Relaxed surfaces of PtBFe3 (Pm-3m)

Miller indices refer to the conventional cell with roughly a = 3.9 Å. A slab's termination, or an adsorbate's site, needn't be the most stable one. Unless it was free, the lattice is the bulk crystal's, which may come from another functional.

A (100) slab (6 B, 18 Fe and 6 Pt atoms, net moment 50.3 μB), relaxed in r2SCAN with the first 10 atoms held:
30
Lattice="3.9056 0 0 0 7.8112 0 0 0 23.984" pbc="T T F"
Pt 0 0 11.016
Fe 1.953 1.953 11.016
Pt 0 3.906 11.016
Fe 1.953 5.858 11.016
Fe 1.953 0 12.968
Fe 0 1.953 12.968
B 1.953 1.953 12.968
Fe 1.953 3.906 12.968
Fe 0 5.858 12.968
B 1.953 5.858 12.968
B 0 1.953 7.002
Fe 1.953 5.858 7.011
Pt 0 3.944 7.429
Pt 0 7.773 7.429
Fe 1.953 1.953 7.639
B 1.953 5.858 8.937
Fe 1.953 0.085 9.243
Fe 1.953 3.82 9.243
Fe 0 1.953 9.284
Fe 0 5.858 9.328
Pt 0 3.91 14.799
Pt 0 7.807 14.799
Fe 1.953 1.953 14.96
Fe 1.953 5.858 14.961
Fe 1.953 0.001 16.573
Fe 0 1.953 16.569
Fe 1.953 3.905 16.573
Fe 0 5.858 16.572
B 1.953 1.953 17.133
B 1.953 5.858 17.135

A (110) slab (8 B, 24 Fe and 8 Pt atoms, net moment 67.3 μB), relaxed in r2SCAN:
40
Lattice="5.5233 0 0 0 7.8112 0 0 0 25.2667" pbc="T T F"
Fe 1.878 1.942 7.633
Fe 4.686 5.848 7.82
B 3.994 1.942 8.03
B 2.7 5.848 8.078
Pt 5.489 0.412 8.455
Pt 5.489 3.471 8.455
Fe 2.828 3.889 8.635
Fe 2.828 7.806 8.635
Fe 1.112 5.848 9.291
Fe 3.651 5.848 9.985
Fe 1.475 1.942 10.084
Fe 4.049 1.942 10.088
B 5.434 5.848 10.891
Fe 5.504 0.005 11.111
Fe 5.504 3.879 11.111
Pt 2.714 0.041 11.337
Pt 2.714 3.843 11.337
B 0.028 1.942 11.435
Fe 1.368 5.848 12.26
Fe 4.259 5.848 12.548
Fe 3.966 1.942 12.641
Fe 1.334 1.942 12.929
B 2.674 5.848 13.753
Pt 5.511 3.946 13.852
Pt 5.511 7.749 13.852
Fe 2.721 3.911 14.078
Fe 2.721 7.784 14.078
B 2.791 1.942 14.298
Fe 1.227 5.848 15.105
Fe 4.176 5.848 15.1
Fe 4.574 1.942 15.203
Fe 1.59 1.942 15.898
Fe 5.398 3.9 16.554
Fe 5.398 7.795 16.554
Pt 2.737 4.318 16.734
Pt 2.737 7.377 16.734
B 0.002 1.942 17.11
B 4.231 5.848 17.158
Fe 3.54 1.942 17.369
Fe 0.824 5.848 17.555

A (111) slab (10 B, 30 Fe and 10 Pt atoms, net moment 86.2 μB), relaxed in r2SCAN with the first 20 atoms held:
50
Lattice="5.5233 0 0 0 9.5667 0 0 0 24.367" pbc="T T F"
B 2.762 1.594 10.492
B 0 6.378 10.492
Pt 0 0 11.62
Fe 2.762 0 11.62
Fe 1.381 2.392 11.62
Fe 4.143 2.392 11.62
Fe 0 4.783 11.62
Pt 2.762 4.783 11.62
Fe 1.381 7.175 11.62
Fe 4.143 7.175 11.62
B 0 3.189 12.747
B 2.762 7.972 12.747
Fe 0 1.594 13.875
Pt 2.762 1.594 13.875
Fe 1.381 3.986 13.875
Fe 4.143 3.986 13.875
Pt 0 6.378 13.875
Fe 2.762 6.378 13.875
Fe 1.381 8.769 13.875
Fe 4.143 8.769 13.875
Fe 1.162 3.42 7.221
Fe 1.587 8.209 7.223
Pt 2.263 1.19 7.306
Fe 4.796 1.817 7.317
Fe 4.171 4.084 7.274
Pt 0.49 5.978 7.31
Fe 3.475 6.602 7.326
Fe 4.11 8.864 7.262
B 0.376 0.162 7.738
B 2.372 4.941 7.728
Fe 2.798 3.159 9.143
Fe 5.473 7.943 9.146
Fe 4.167 0.676 9.345
Fe 4.106 5.462 9.354
Pt 5.506 3.107 9.497
Pt 2.769 7.894 9.498
Fe 1.303 0.554 9.556
Fe 1.451 5.325 9.554
B 2.708 4.898 15.347
B 0.027 0.189 15.472
B 4.043 1.067 15.559
Fe 0.454 7.728 15.906
Fe 2.097 0.125 15.966
Fe 2.55 2.905 15.987
Pt 5.445 2.718 16.096
Fe 0.85 5.247 16.225
Pt 2.916 7.049 16.238
Fe 4.1 4.752 16.744
Fe 4.283 9.004 16.947
B 4.794 6.623 17.04

A (211) slab (14 B, 42 Fe and 14 Pt atoms, net moment 119.2 μB), relaxed in r2SCAN with the first 26 atoms held:
70
Lattice="6.7647 0 0 0 11.0467 0 0 0 25.3812" pbc="T T F"
B 1.127 0 11.096
Pt 4.51 0 11.096
Fe 4.51 2.762 11.096
B 1.127 5.523 11.096
Pt 4.51 5.523 11.096
Fe 4.51 8.285 11.096
Fe 0 1.381 11.893
Fe 0 4.143 11.893
Fe 0 6.904 11.893
Fe 0 9.666 11.893
Fe 2.255 0 12.691
Pt 2.255 2.762 12.691
B 5.637 2.762 12.691
Fe 2.255 5.523 12.691
Pt 2.255 8.285 12.691
B 5.637 8.285 12.691
Fe 4.51 1.381 13.488
Fe 4.51 4.143 13.488
Fe 4.51 6.904 13.488
Fe 4.51 9.666 13.488
Pt 0 0 14.285
B 3.382 0 14.285
Fe 0 2.762 14.285
Pt 0 5.523 14.285
B 3.382 5.523 14.285
Fe 0 8.285 14.285
Fe 6.457 9.595 7.413
B 5.328 0.267 7.641
Fe 0.616 1.104 7.646
Pt 3.202 0.964 7.685
Fe 2.144 3.772 8.033
B 3.427 5.415 8.097
Pt 2.006 6.808 8.056
Fe 2.007 9.811 8.115
Fe 4.485 9.846 8.841
Fe 4.793 4.207 8.879
Fe 4.703 6.922 8.876
B 3.49 2.651 9.012
B 3.166 8.282 9.028
Fe 5.16 1.526 9.168
Fe 0.102 5.577 9.36
Pt 0.277 2.979 9.534
Pt 0.04 8.225 9.522
Fe 0.022 10.847 9.479
Fe 2.335 1.327 10.16
Fe 2.466 4.145 10.39
Fe 2.35 9.622 10.459
Fe 2.401 7.002 10.562
Fe 2.083 1.448 14.779
Fe 2.093 6.987 14.793
Fe 2.143 4.104 14.962
Fe 2.142 9.642 15.007
Pt 4.451 2.682 15.911
Pt 4.453 8.204 15.92
Fe 4.442 5.356 15.977
Fe 4.449 10.881 15.979
B 1.274 2.7 16.33
B 1.283 8.221 16.355
Fe 6.646 1.243 16.458
Fe 6.649 6.769 16.458
Fe 6.557 4.072 16.582
Fe 6.563 9.591 16.581
Pt 2.483 1.209 17.28
Fe 2.61 3.997 17.274
Pt 2.487 6.724 17.294
Fe 2.631 9.52 17.297
B 1.011 5.375 17.484
B 1.024 10.894 17.468
Fe 4.884 1.047 17.959
Fe 4.894 6.545 17.961
